Relaxed structures: P42/nmc ZrO2(001) on P42/mnm MnF2(100)

4 cells of ZrO2(001) on 3 of MnF2(100), with [110] along [010]; the film is strained by −3.0% and −4.9% in the plane and +2.2% along its normal. The learned potential PET-MAD placed the film on the substrate, for up to three pairs of terminations. DFT then relaxed up to 6 Å on each side of the interface, with the rest of the substrate held and the rest of the film rigid, and the same atoms of each slab alone.

The interface (48 F, 24 Mn, 56 O and 28 Zr atoms), relaxed in r2SCAN+rVV10:
156
Lattice="0 4.8354 0 -9.869 0 0 0 0 51.2" pbc="T T F"
F -6.579 1.47 6.749
F -3.29 1.47 6.749
F 0 1.47 6.749
Mn -8.224 2.418 7.697
Mn -4.935 2.418 7.697
Mn -1.645 2.418 7.697
F -6.579 3.366 8.645
F -3.29 3.366 8.645
F 0 3.366 8.645
F -8.224 0.948 9.166
F -4.935 0.948 9.166
F -1.645 0.948 9.166
Mn -6.579 0 10.114
Mn -3.29 0 10.114
Mn 0 0 10.114
F -8.224 3.887 11.062
F -4.935 3.887 11.062
F -1.645 3.887 11.062
F -6.579 1.47 11.584
F -3.29 1.47 11.584
F 0 1.47 11.584
Mn -8.224 2.418 12.532
Mn -4.935 2.418 12.532
Mn -1.645 2.418 12.532
F -6.579 3.366 13.48
F -3.29 3.366 13.48
F 0 3.366 13.48
F -8.224 0.948 14.002
F -4.935 0.948 14.002
F -1.645 0.948 14.002
Mn -6.579 0 14.95
Mn -3.29 0 14.95
Mn 0 0 14.95
F -8.224 3.887 15.898
F -4.935 3.887 15.898
F -1.645 3.887 15.898
F -6.579 1.47 16.419
F -3.29 1.47 16.419
F 0 1.47 16.419
Mn -8.224 2.418 17.368
Mn -4.935 2.418 17.368
Mn -1.645 2.418 17.368
F -6.579 3.366 18.316
F -3.29 3.366 18.316
F 0 3.366 18.316
F -8.224 0.948 18.837
F -4.935 0.948 18.837
F -1.645 0.948 18.837
Mn -6.579 0 19.785
Mn -3.29 0 19.785
Mn 0 0 19.785
F -8.216 3.889 20.733
F -4.931 3.896 20.748
F -1.652 3.893 20.703
F -6.551 1.487 21.239
F -0.002 1.48 21.226
F -3.306 1.478 21.26
Mn -8.221 2.404 22.186
Mn -4.914 2.43 22.228
Mn -1.654 2.451 22.172
F -0.016 3.373 23.085
F -6.564 3.323 23.175
F -3.259 3.416 23.179
F -8.165 0.845 23.55
F -1.618 0.899 23.541
F -4.991 0.965 23.725
Mn -9.829 0.042 24.534
Mn -3.224 0.204 24.606
Mn -6.59 4.721 24.638
F -8.455 3.463 25.356
F -4.609 3.841 25.525
F -1.537 4.035 25.865
O -0.098 1.292 26.118
O -3.082 1.513 26.246
O -7.17 0.877 26.255
O -6.35 3.058 27.036
Zr -8.518 2.292 27.095
Zr -1.573 0.682 27.43
Zr -4.274 2.677 27.354
O -3.236 4.263 27.927
Zr -6.605 4.802 27.902
O -8.546 4.076 28.155
O -5.193 1.309 28.634
O -0.226 1.864 28.589
O -2.787 1.813 28.888
O -7.691 1.426 29.037
O -5.274 3.761 29.296
O -1.123 4.435 29.33
Zr -3.724 0.212 29.87
Zr -9.065 0.161 30.016
Zr -1.427 2.589 30.226
Zr -6.303 2.341 30.302
O -7.772 3.706 30.883
O -5.073 1.009 31.241
O -2.938 3.704 31.203
O -0.171 1.396 31.293
O -2.608 1.327 31.624
O -7.603 1.299 31.732
O -0.264 3.759 31.71
O -5.489 3.371 31.935
Zr -6.38 0.103 32.8
Zr -1.445 0.103 32.8
Zr -8.847 2.521 32.8
Zr -3.913 2.521 32.8
O -5.144 1.31 33.875
O -0.21 1.31 33.875
O -7.611 3.728 33.875
O -2.677 3.728 33.875
O -7.612 1.31 34.383
O -2.678 1.31 34.383
O -5.145 3.728 34.383
O -0.211 3.728 34.383
Zr -8.847 0.1 35.457
Zr -3.913 0.1 35.457
Zr -6.38 2.518 35.457
Zr -1.445 2.518 35.457
O -5.144 1.312 36.533
O -0.21 1.312 36.533
O -7.612 3.729 36.533
O -2.677 3.729 36.533
O -7.613 1.311 37.04
O -2.679 1.311 37.04
O -5.146 3.729 37.04
O -0.211 3.729 37.04
Zr -6.38 0.103 38.114
Zr -1.445 0.103 38.114
Zr -8.847 2.521 38.114
Zr -3.913 2.521 38.114
O -5.144 1.31 39.168
O -0.209 1.31 39.168
O -7.611 3.728 39.168
O -2.676 3.728 39.168
O -7.611 1.311 39.737
O -2.677 1.311 39.737
O -5.144 3.729 39.737
O -0.21 3.729 39.737
Zr -8.85 0.105 40.786
Zr -3.916 0.105 40.786
Zr -6.383 2.522 40.786
Zr -1.448 2.522 40.786
O -5.134 1.328 41.814
O -0.2 1.328 41.814
O -7.601 3.746 41.814
O -2.667 3.746 41.814
O -7.599 1.328 42.489
O -2.664 1.328 42.489
O -5.131 3.745 42.489
O -0.197 3.745 42.489
Zr -6.368 0.117 43.491
Zr -1.433 0.117 43.491
Zr -8.835 2.535 43.491
Zr -3.9 2.535 43.491
O -5.138 1.331 44.503
O -0.204 1.331 44.503
O -7.606 3.748 44.503
O -2.671 3.748 44.503

The strained slab of P42/nmc ZrO2(001) alone (56 O and 28 Zr atoms), relaxed in r2SCAN+rVV10:
84
Lattice="0 4.8354 0 -9.869 0 0 0 0 32" pbc="T T F"
O -7.622 1.311 6.959
O -2.687 1.311 6.959
O -5.155 3.728 6.959
O -0.22 3.728 6.959
Zr -6.389 0.101 7.959
Zr -1.455 0.101 7.959
Zr -8.856 2.519 7.959
Zr -3.922 2.519 7.959
O -5.155 1.309 8.962
O -0.22 1.309 8.962
O -7.622 3.727 8.962
O -2.687 3.727 8.962
O -7.622 1.309 9.64
O -2.687 1.309 9.64
O -5.155 3.727 9.64
O -0.22 3.727 9.64
Zr -8.857 0.101 10.668
Zr -3.922 0.101 10.668
Zr -6.389 2.519 10.668
Zr -1.455 2.519 10.668
O -5.155 1.31 11.719
O -0.221 1.31 11.719
O -7.622 3.728 11.719
O -2.688 3.728 11.719
O -7.622 1.31 12.284
O -2.688 1.31 12.284
O -5.155 3.728 12.284
O -0.221 3.728 12.284
Zr -6.391 0.099 13.342
Zr -1.457 0.099 13.342
Zr -8.858 2.517 13.342
Zr -3.924 2.517 13.342
O -5.155 1.306 14.418
O -0.221 1.306 14.418
O -7.623 3.724 14.418
O -2.688 3.724 14.418
O -7.624 1.307 14.925
O -2.689 1.307 14.925
O -5.156 3.724 14.925
O -0.222 3.724 14.925
Zr -8.858 0.097 16
Zr -3.924 0.097 16
Zr -6.391 2.514 16
Zr -1.457 2.514 16
O -5.156 1.308 17.076
O -0.221 1.308 17.076
O -7.623 3.726 17.076
O -2.688 3.726 17.076
O -7.625 1.307 17.583
O -2.69 1.307 17.583
O -5.157 3.725 17.583
O -0.223 3.725 17.583
Zr -6.391 0.099 18.657
Zr -1.457 0.099 18.657
Zr -8.858 2.517 18.657
Zr -3.924 2.517 18.657
O -5.155 1.306 19.711
O -0.22 1.306 19.711
O -7.622 3.724 19.711
O -2.688 3.724 19.711
O -7.623 1.307 20.279
O -2.688 1.307 20.279
O -5.155 3.725 20.279
O -0.221 3.725 20.279
Zr -8.861 0.101 21.329
Zr -3.927 0.101 21.329
Zr -6.394 2.519 21.329
Zr -1.46 2.519 21.329
O -5.145 1.325 22.356
O -0.211 1.325 22.356
O -7.613 3.743 22.356
O -2.678 3.743 22.356
O -7.61 1.324 23.031
O -2.676 1.324 23.031
O -5.143 3.742 23.031
O -0.208 3.742 23.031
Zr -6.379 0.114 24.034
Zr -1.444 0.114 24.034
Zr -8.846 2.532 24.034
Zr -3.912 2.532 24.034
O -5.15 1.327 25.045
O -0.215 1.327 25.045
O -7.617 3.745 25.045
O -2.683 3.745 25.045
